Relaxed crystal structures

In2GeS4 (C2/m), relaxed in r2SCAN:
{"group": "C2/m", "cell": {"a": 13.735, "b": 3.85, "c": 6.51, "beta": 114.57}, "sites": [["In", "4i", 0.2741, 0, 0.2865], ["Ge", "2a", 0, 0, 0], ["S", "4i", 0.1263, 0, 0.4474], ["S", "4i", 0.3612, 0, 0.007]]}

In2SnS4 (C2/m), relaxed in r2SCAN:
{"group": "C2/m", "cell": {"a": 14.543, "b": 3.908, "c": 6.522, "beta": 112.95}, "sites": [["In", "4i", 0.2692, 0, 0.2814], ["Sn", "2a", 0, 0, 0], ["S", "4i", 0.1363, 0, 0.4635], ["S", "4i", 0.3534, 0, 0.0017]]}

In2SiS4 (C2/m), relaxed in r2SCAN:
{"group": "C2/m", "cell": {"a": 13.46, "b": 3.805, "c": 6.511, "beta": 115.84}, "sites": [["In", "4i", 0.2766, 0, 0.2881], ["Si", "2a", 0, 0, 0], ["S", "4i", 0.1207, 0, 0.4365], ["S", "4i", 0.3673, 0, 0.0113]]}

In2GeSe4 (C2/m), relaxed in r2SCAN:
{"group": "C2/m", "cell": {"a": 14.251, "b": 4.024, "c": 6.813, "beta": 114.6}, "sites": [["In", "4i", 0.271, 0, 0.2874], ["Ge", "2a", 0, 0, 0], ["Se", "4i", 0.1224, 0, 0.4464], ["Se", "4i", 0.3631, 0, 0.012]]}

Ga2GeS4 (C2/m), relaxed in r2SCAN:
{"group": "C2/m", "cell": {"a": 13.252, "b": 3.724, "c": 6.051, "beta": 111.16}, "sites": [["Ga", "4i", 0.2755, 0, 0.2934], ["Ge", "2a", 0, 0, 0], ["S", "4i", 0.1359, 0, 0.4579], ["S", "4i", 0.3578, 0, 0.0159]]}

CdGa2S4 (C2/m), relaxed in r2SCAN:
{"group": "C2/m", "cell": {"a": 13.015, "b": 3.796, "c": 6.512, "beta": 97.16}, "sites": [["Ga", "4i", 0.3187, 0, 0.3676], ["Cd", "2a", 0, 0, 0], ["S", "4i", 0.1416, 0, 0.4206], ["S", "4i", 0.3728, 0, 0.0659]]}

PbIn2S4 (C2/m), relaxed in r2SCAN:
{"group": "C2/m", "cell": {"a": 14.82, "b": 3.928, "c": 6.515, "beta": 112.15}, "sites": [["In", "4i", 0.2678, 0, 0.28], ["Pb", "2a", 0, 0, 0], ["S", "4i", 0.1397, 0, 0.469], ["S", "4i", 0.35, 0, -0.0016]]}
